Relaxed structures: amorphous Pb50Ba45Bi5 oxide

A learned potential made each cell by melting and quenching, and DFT then relaxed it at 0 K.

A cell of the glass, with its volume free (Ba22Bi2O50Pb25), relaxed in r2SCAN+rVV10:
99
Lattice="13.0645 0 0 0 13.0645 0 0 0 13.0645" pbc="T T T"
Pb 0.816 6.635 0.226
Ba 4.614 8.245 0.161
O 12.107 7.956 0.265
Pb 3.334 3.913 0.4
Pb 10.634 4.893 0.485
Pb 8.488 7.991 0.548
O 12.898 4.696 0.598
Ba 0.932 9.891 0.821
Ba 6.535 4.964 0.966
O 9.247 10.037 0.969
O 5.714 0.532 1.095
Pb 11.149 0.813 1.189
O 10.215 2.801 1.238
O 6.571 7.582 1.591
Pb 1.232 0.492 1.736
Pb 4.311 11.869 1.772
O 6.208 10.934 2.178
O 7.528 2.79 2.317
O 4.464 3.36 2.299
O 3.335 9.067 2.263
O 2.553 5.692 2.523
O 0.357 11.744 2.473
Ba 11.26 7.866 2.795
Pb 5.772 1.659 2.981
O 0.57 8.484 3.033
O 10.066 0.531 3.095
Ba 0.534 4.107 3.079
Ba 8.607 11.181 3.302
Pb 9.431 2.702 3.365
O 0.658 1.503 3.544
Pb 2.385 7.547 3.628
Ba 5.704 9.027 3.667
O 11.603 5.535 3.819
O 8.802 8.572 3.757
Pb 4.127 4.856 3.949
O 3.823 12.427 3.876
Pb 8.074 6.536 4.016
Ba 1.905 10.62 4.269
Ba 12.077 12.704 4.744
Ba 2.665 1.385 5.006
O 2.465 3.898 4.979
O 6.884 10.723 5.443
O 6.598 7.335 5.465
O 10.026 11.199 5.632
Pb 11.167 5.188 5.84
O 9.442 6.415 5.875
Ba 5.117 12.089 6.183
O 1.485 12.548 6.177
Ba 8.551 9.085 6.335
O 0.302 9.903 6.41
Pb 8.84 12.888 6.36
O 3.44 10.189 6.518
O 10.996 0.501 6.965
Pb 0.023 7.789 7.063
Ba 4.521 7.879 7.129
Ba 2.461 4.687 7.43
O 4.912 4.867 7.372
Pb 5.758 2.781 7.542
Ba 7.453 5.792 7.468
Bi 1.756 11.031 7.597
O 2.02 7.18 8.047
Ba 11.206 10.865 8.202
O 8.588 11.891 8.273
Pb 11.941 1.42 8.564
O 7.356 3.534 8.74
O 6.603 8.131 8.674
O 11.862 8.479 8.663
Pb 2.577 1.271 8.761
O 3.573 12.386 8.977
O 12.914 12.618 9.165
O 4.5 2.254 9.31
O 8.847 6.208 9.819
Ba 6.993 10.458 9.76
Pb 9.149 0.045 10.118
O 2.614 4.62 10.057
Bi 9.122 4.14 10.269
Pb 2.456 6.821 10.265
Pb 3.333 10.47 10.341
Pb 4.919 4.244 10.501
Pb 6.86 7.015 10.601
O 9.564 10.972 10.721
O 1.919 1.347 10.831
Ba 11.201 7.36 10.803
O 7.196 0.023 10.951
O 0.479 6.361 11.024
Ba 0.44 3.749 11.257
Pb 0.436 12.866 11.329
O 10.998 4.6 11.376
Ba 4.576 0.582 11.476
O 4.993 10.876 11.626
O 1.823 11.235 11.712
O 7.387 8.811 11.838
O 8.072 4.28 12.051
O 5.074 2.98 12.362
Pb 10.676 10.941 12.601
Ba 7.748 1.85 12.936
O 4.385 5.738 12.9
Ba 7.205 11.337 12.977
O 9.606 12.899 13.049

A cell of the glass, with its volume free (Ba22Bi2O49Pb24), relaxed in r2SCAN+rVV10:
97
Lattice="12.9677 0 0 0 12.9677 0 0 0 12.9677" pbc="T T T"
O 7.659 0.016 0.274
Pb 8.191 4.34 0.323
O 0.746 8.938 0.36
O 3.118 5.528 0.537
O 11.536 11.768 0.487
Ba 2.254 11.085 0.93
Pb 2.25 3.489 1.093
Pb 11.643 9.634 1.083
Ba 10.083 1.174 1.187
Pb 6.541 11.298 1.315
O 4.545 12.239 1.431
Ba 5.944 1.658 1.696
Pb 4.989 5.46 1.743
O 8.58 5.792 1.975
O 0.709 4.573 2.076
Ba 1.453 6.969 2.14
Pb 8.538 8.06 2.125
Pb 0.548 0.731 2.285
O 4.049 3.589 2.55
Pb 4.827 8.76 2.618
O 8.438 2.347 2.944
Pb 11.152 6.291 3.006
O 3.952 6.774 3.159
O 1.315 11.778 3.186
O 11.671 0.714 3.473
O 6.818 8.303 3.453
Pb 8.315 4.416 3.765
O 6.457 0.133 3.941
O 1.717 1.845 3.851
Pb 10.7 11.704 3.872
O 9.785 7.804 3.956
Ba 3.991 12.332 4.141
O 4.011 9.794 4.324
O 12.882 6.812 4.356
O 10.378 4.775 4.53
Pb 3.604 2.796 4.568
Ba 0.171 4.155 4.618
Ba 7.367 10.665 4.832
Pb 7.909 1.33 4.939
Pb 1.146 10.356 4.876
O 9.253 12.573 5.311
O 2.572 4.423 5.448
O 12.041 11.106 5.512
Ba 3.43 6.736 5.619
Ba 0.228 0.707 5.716
Ba 7.85 7.271 5.731
Ba 11.278 8.375 6.018
O 2.142 11.908 6.139
O 5.681 8.311 6.428
O 5.562 11.386 6.486
O 8.926 9.368 6.642
Pb 6.127 4.213 6.849
Bi 4.248 9.802 6.811
O 12.809 3.067 7.05
Ba 10.166 4.166 7.22
O 4.509 5.56 7.601
O 7.792 5.376 7.733
Ba 10.381 12.265 7.742
Ba 5.17 0.491 8.021
O 11.189 6.502 8.039
Ba 2.819 3.674 8.08
O 12.854 12.906 8.182
Pb 1.847 12.008 8.411
O 2.721 1.055 8.484
O 5.531 2.9 8.469
Ba 7.434 10.235 8.518
O 10.559 1.812 8.661
Ba 5.953 7.188 8.839
O 4.869 9.649 8.879
Pb 12.844 2.032 8.993
Pb 12.806 5.605 9.094
O 8.907 11.802 9.662
O 11.213 4.193 10.092
Ba 9.779 6.857 10.384
O 5.07 12.699 10.435
O 7.783 8.502 10.458
Bi 9.942 2.482 10.587
O 3.144 4.142 10.645
Ba 5.768 4.195 10.673
Ba 4.295 10.451 11.064
Pb 6.864 0.77 11.225
Ba 3.157 1.41 11.217
O 12.364 6.435 11.204
O 4.949 6.846 11.168
Pb 0.07 8.575 11.228
Pb 2.841 6.163 11.369
Pb 12.38 12.256 11.412
O 7.894 5.665 11.621
O 11.343 1.372 11.685
Ba 8.973 10.735 11.807
O 11.013 9.01 11.987
O 1.538 12.465 11.972
O 5.476 2.207 12.214
Pb 6.728 7.728 12.249
Pb 12.286 4.313 12.259
O 6.363 10.243 12.392
O 10.271 3.75 12.874

A cell of the glass, with its volume free (Ba22Bi4O52Pb24), relaxed in r2SCAN+rVV10:
102
Lattice="13.1955 0 0 0 13.1955 0 0 0 13.1955" pbc="T T T"
Ba 0.536 4.015 0.02
O 6.713 6.781 0.1
O 11.092 9.034 0.068
O 4.121 8.609 0.187
O 12.75 6.403 0.707
Bi 5.706 10.626 0.843
O 1.071 9.31 0.984
Pb 13.034 0.337 1.156
Pb 9.234 8.943 1.283
O 9.743 11.087 1.343
O 3.801 11.368 1.452
Pb 4.31 4.195 1.572
O 6.552 12.424 1.561
O 12.651 2.325 1.733
Ba 2.616 7.121 1.803
O 9.929 5.628 1.887
O 2.191 4.329 2.038
Pb 11.802 10.536 2.134
Ba 7.384 6.194 2.47
Pb 4.101 0.201 2.556
Ba 10.284 3.191 2.717
O 4.758 5.922 2.814
O 10.593 8.84 3.064
Ba 1.872 10.57 3.141
O 1.964 0.129 3.266
Ba 8.643 12.309 3.309
Ba 11.782 6.574 3.372
Ba 1.081 2.764 3.728
O 8.886 1.492 4.062
O 8.034 4.28 4.172
O 2.891 8.467 4.16
O 11.104 11.473 4.196
Pb 5.629 10.342 4.301
Pb 6.93 2.438 4.394
O 11.781 3.882 4.546
O 13.112 9.155 4.482
O 4.678 12.323 4.494
O 7.477 7.309 4.972
Ba 4.892 7.021 5.068
Bi 11.225 9.67 5.229
O 7.458 11.138 5.262
Pb 1.337 7.701 5.542
Ba 2.598 0.035 5.849
Pb 8.33 5.58 6.005
Pb 12.357 13.065 6.039
O 2.401 2.5 6.06
O 11.372 6.577 6.113
Ba 9.95 2.337 6.337
Pb 12.741 4.807 6.344
O 5.33 9.428 6.344
O 7.266 2.082 6.619
Pb 3.741 4.139 6.578
Ba 6.261 12.785 6.679
Ba 7.847 9.065 6.809
O 12.225 10.924 6.805
O 6.243 5.249 6.996
O 10.736 0.134 7.497
O 1.725 8.471 7.567
O 0.669 0.118 7.686
O 3.634 11.861 7.672
O 11.943 3.209 7.782
Pb 11.249 7.509 8.11
O 4.668 2.85 8.209
Pb 10.461 11.246 8.205
Ba 1.248 2.714 8.318
Pb 4.44 9.934 8.264
Bi 6.729 3.343 8.413
O 2.59 4.952 8.398
Pb 5.274 6.6 8.539
Ba 1.015 10.989 8.648
O 9.609 6.188 8.839
O 12.793 6.131 8.869
O 6.271 11.338 8.91
O 6.973 7.964 8.97
Pb 1.665 6.858 9.164
Pb 8.423 0.526 9.485
Ba 4.408 0.042 9.747
Ba 11.05 4.374 9.814
O 11.82 11.49 9.838
Ba 12.284 0.768 9.854
O 6.611 1.66 10.018
O 6.182 5.191 9.99
O 9.926 1.928 10.391
Pb 8.054 6.674 10.38
Ba 3.943 3.854 10.751
Pb 7.054 10.543 10.761
O 2.071 12.509 10.768
O 1.372 2.586 10.942
O 8.202 12.439 11.289
O 4.133 1.54 11.901
O 5.339 11.424 12.032
Ba 10.477 11.409 12.065
Pb 2.091 0.958 12.213
Bi 5.037 7.116 12.207
O 11.691 0.519 12.49
O 11.208 3.867 12.473
Ba 2.657 10.511 12.458
Pb 10.054 2.005 12.57
Ba 6.445 0.752 12.679
Pb 13.058 8.234 12.692
O 3.772 5.512 12.908
Pb 10.586 5.989 13.083

A cell of the glass, with its volume free (Ba22Bi2O50Pb25), relaxed in r2SCAN+rVV10:
99
Lattice="13.219 0 0 0 13.219 0 0 0 13.219" pbc="T T T"
O 1.784 4.013 0.264
O 5.853 2.225 0.463
Ba 7.84 6.386 0.729
O 7.429 9.075 0.845
O 8.978 2.305 1.241
O 2.145 7.512 1.216
Ba 4.632 8.1 1.229
Ba 9.978 9.868 1.605
O 8.556 12.106 1.607
O 4.645 5.496 1.704
O 12.407 8.819 1.749
Pb 6.792 10.938 2.014
Pb 6.979 2.41 2.25
Pb 12.814 12.037 2.415
Ba 2.208 5.384 2.471
O 7.513 4.584 2.566
O 9.721 7.249 2.697
O 3.706 9.964 2.697
Ba 10.162 4.241 2.969
Pb 11.933 7.088 2.959
Ba 9.656 0.44 3.103
O 12.267 0.89 3.227
Ba 1.464 8.987 3.179
Pb 3.322 12.063 3.244
Bi 0.708 2.149 3.337
O 6.305 7.447 3.28
O 12.912 3.937 3.483
Pb 5.677 5.33 3.603
O 8.233 9.937 3.692
O 11.235 11.337 3.761
O 1.161 11.595 3.858
Pb 8.232 7.802 4.294
O 2.811 7.142 4.371
O 9.617 2.607 4.778
Ba 4.731 9.021 4.984
O 12.775 7.704 5.25
O 4.107 11.631 5.155
Pb 9.744 10.712 5.297
O 0.712 1.971 5.415
O 9.029 12.712 5.41
O 10.366 5.322 5.59
Ba 6.49 12.495 5.845
Ba 11.376 0.859 5.963
Ba 0.045 10.566 6.051
Pb 1.694 6.913 6.162
Ba 12.656 4.17 6.299
Bi 9.083 3.799 6.388
Pb 11.083 7.238 6.694
O 2.183 8.94 6.752
O 6.176 10.15 6.852
O 11.526 11.933 7.197
Pb 1.851 1.547 7.258
O 10.538 2.883 7.54
Ba 3.71 11.184 7.679
O 3.006 3.344 7.923
Pb 4.679 4.891 8.046
O 12.204 6.017 8.131
O 5.565 13.204 8.058
O 0.171 2.488 8.173
Ba 7.591 8.842 8.223
O 1.123 11.025 8.375
Pb 9.984 11.822 8.657
Pb 1.42 8.904 8.978
O 6.172 6.974 9.178
Pb 7.71 1.972 9.315
O 10.012 9.645 9.259
O 6.124 3.663 9.513
Ba 4.266 1.671 9.566
Ba 1.186 4.702 9.587
O 3.499 9.262 9.605
Ba 11.603 1.842 9.761
Pb 6.227 12.025 9.773
O 3.617 5.519 9.879
Pb 0.688 12.294 10.075
Pb 7.493 5.391 10.191
Ba 10.983 6.572 10.315
O 11.564 12.122 10.296
O 4.036 12.192 10.393
Pb 4.668 7.24 10.733
O 6.561 0.734 10.775
O 9.227 2.265 10.927
Pb 11.132 10.105 11.117
O 1.217 10.551 11.272
O 13.079 3.267 11.426
O 13.174 6.348 11.43
Pb 3.452 10.401 11.494
O 3.137 1.933 11.777
O 6.311 5.872 11.906
Pb 7.453 9.735 11.973
O 9.421 10.774 12.234
O 9.592 5.397 12.257
Ba 8.464 0.067 12.566
Pb 10.084 3.301 12.684
Ba 4.483 4.121 12.682
O 6.419 11.508 12.67
Pb 1.246 1.986 12.757
Ba 0.632 8.437 12.79
Ba 4.706 0.18 12.924
Pb 12.972 4.868 13.035

A cell of the glass, with its volume free (Ba23Bi2O51Pb25), relaxed in r2SCAN+rVV10:
101
Lattice="12.946 0 0 0 12.946 0 0 0 12.946" pbc="T T T"
Ba 5.339 6.367 0.227
O 0.614 3.32 0.267
O 3.054 1.125 0.538
O 2.792 6.342 0.599
Ba 6.073 10.703 0.565
O 10.445 12.373 0.592
Pb 8.731 4.522 0.656
O 0.659 12.301 1.031
Ba 5.62 2.152 1.081
O 10.337 8.081 1.562
O 8.327 2.472 1.662
Pb 12.43 2.101 1.822
Ba 2.702 4.122 1.841
O 5.467 4.726 2.117
O 0.043 9.382 2.124
O 7.898 10.359 2.137
Ba 2.516 8.413 2.171
Ba 7.919 7.854 2.391
Pb 12.38 5.542 2.487
O 5.24 8.245 2.538
O 5.91 12.944 2.592
Pb 12.316 11.558 2.748
Ba 8.544 12.835 2.769
Ba 2.669 0.341 3.129
O 11.297 3.663 3.107
O 1.042 2.414 3.316
O 3.101 10.694 3.25
Pb 11.19 8.741 3.405
Pb 9.108 3.4 3.608
O 4.205 2.669 3.749
O 1.485 5.821 3.662
Ba 5.633 10.625 3.815
Pb 5.757 4.18 4.085
O 11.641 6.715 4.188
O 9.516 1.554 4.591
Pb 5.354 7.356 4.607
O 0.496 12.306 4.559
O 7.286 8.505 5.02
Ba 5.614 0.907 5.214
Ba 12.088 1.82 5.314
Pb 8.849 10.348 5.348
Pb 2.544 10.399 5.337
Ba 2.23 3.637 5.4
Pb 0.571 6.769 5.422
O 7.402 11.996 5.372
O 4.312 8.87 5.723
O 3.992 12.067 5.833
O 12.717 4.808 6.068
Pb 10.519 4.97 6.28
Pb 12.35 11.147 6.35
O 4.642 2.887 6.942
O 11.14 12.852 6.905
Ba 8.894 0.854 7.069
O 6.023 5.923 7.234
O 10.771 3.05 7.45
Pb 6.528 3.904 7.392
Ba 8.09 7.478 7.414
O 8.53 9.997 7.433
Ba 5.914 10.521 7.401
O 1.634 2.064 7.473
O 2.502 5.157 7.631
O 10.615 6.424 8.015
Ba 3.965 7.227 7.989
O 0.73 11.691 7.994
Ba 2.921 12.729 8.105
Pb 3.144 3.304 8.556
Ba 0.088 5.233 8.643
O 6.913 12.594 8.658
Ba 12.491 1.026 8.917
Pb 11.247 8.374 8.897
O 3.691 9.984 8.932
O 6.425 8.562 9.333
Ba 9.066 11.258 9.515
Pb 9.916 3.275 9.553
O 9.944 1.03 9.734
O 0.134 7.58 9.825
Ba 1.218 10.024 9.948
O 12.097 3.379 10.178
O 9.579 8.727 10.452
Pb 5.872 12.714 10.545
O 3.968 7.184 10.701
Pb 4.817 9.299 10.663
Pb 5.762 3.615 10.791
Pb 7.851 7.402 10.829
O 1.51 12.493 11.078
O 6.455 1.661 11.471
Bi 2.103 6.726 11.603
O 7.545 11.744 11.686
Pb 2.243 2.324 11.796
O 12.057 10.475 11.841
Pb 12.038 4.558 12.029
Ba 8.94 1.178 12.169
O 4.038 3.672 12.224
O 1.809 8.707 12.315
Bi 12.22 12.511 12.322
O 10.194 3.46 12.387
O 6.97 4.429 12.366
O 7.221 8.348 12.707
Pb 2.66 11.976 12.817
Pb 12.499 8.511 12.936
Ba 9.453 9.986 12.888

A cell of the glass, with its volume free (Ba22Bi2O50Pb25), relaxed in r2SCAN+rVV10:
99
Lattice="13.1719 0 0 0 13.1719 0 0 0 13.1719" pbc="T T T"
Ba 4.232 10.975 0.047
Ba 1.158 0.389 0.11
Ba 3.493 4.415 0.346
Ba 13.106 6.313 0.47
O 2.153 9.103 0.932
O 3.443 13.118 0.855
O 8.461 5.653 1.028
O 11.993 4.101 1.113
Ba 7.593 10.39 1.21
Bi 3.652 7.67 1.269
O 5.28 9.004 1.35
Pb 10.317 0.035 1.523
O 4.979 2.56 1.697
Ba 7.454 3.176 1.672
Pb 10.506 9.023 2.028
O 1.806 5.652 2.07
O 9.268 1.742 2.378
Pb 7.068 6.628 2.484
O 11.907 7.488 2.478
O 1.115 0.891 2.596
O 5.986 11.949 2.586
Ba 0.474 3.362 2.892
Ba 10.38 5.457 3.043
O 8.613 8.112 2.974
O 9.219 11.905 2.985
O 12.487 11.306 3.235
Ba 3.812 0.509 3.288
O 3.357 7.899 3.353
Ba 0.873 9.025 3.358
O 7.603 4.849 3.882
Ba 4.898 10.015 3.894
Pb 7.374 12.786 4.044
Pb 2.721 5.944 4.127
O 2.33 11.203 4.057
Pb 0.559 12.797 4.25
Pb 10.722 11.145 4.516
O 11.915 3.873 4.554
Ba 10.124 2.087 4.85
Ba 5.347 3.64 5.132
O 3.31 2.189 5.413
O 7.338 10.906 5.385
O 9.846 6.24 5.457
O 1.156 6.712 5.482
Ba 8.771 8.667 5.528
O 10.842 12.95 5.641
O 4.561 12.116 5.669
Pb 8.065 5.264 6.103
O 3.74 9.185 6.211
Pb 2.67 11.133 6.237
O 8.318 3.101 6.407
Ba 12.045 5.648 6.399
O 4.345 5.751 6.419
Pb 5.428 7.644 6.512
Ba 2.049 4.07 6.847
Pb 6.052 11.463 7.128
O 7.117 0.246 7.245
Pb 3.818 1.108 7.302
O 10.147 9.739 7.466
Pb 13.025 1.293 7.588
O 5.217 2.899 7.58
Ba 2.298 7.74 7.71
Ba 9.375 12.34 7.65
O 12.48 3.462 8.084
O 1.876 1.946 8.203
Pb 7.274 2.18 8.204
O 10.795 6.721 8.577
O 5.002 7.606 8.595
Ba 12.287 10.695 8.728
O 10.13 1.321 9.038
Pb 9.435 8.422 9.032
Ba 5.052 5.038 9.05
O 2.493 5.178 9.057
Pb 10.59 3.576 9.199
O 1.318 9.724 9.187
O 12.739 0.08 9.546
Pb 2.799 11.195 9.877
Pb 12.082 6.835 10.293
O 9.992 11.619 10.268
O 11.17 8.9 10.373
Ba 1.204 3.153 10.472
Bi 11.089 0.551 10.732
Pb 2.538 6.533 10.855
Ba 5.674 8.415 10.875
O 11.743 2.798 11.053
O 3.426 9.484 11.224
Pb 7.814 12.351 11.275
O 4.564 5.975 11.519
O 1.633 11.52 11.773
Pb 1.254 9.373 11.899
O 6.627 10.678 11.901
O 10.783 5.867 11.953
O 1.529 5.097 12.097
Pb 10.784 10.41 12.099
Pb 8.789 6.774 12.293
O 2.81 2.258 12.353
Pb 10.541 3.697 12.791
Pb 4.697 1.334 12.986
O 9.556 8.711 13.059
O 9.08 12.137 13.07
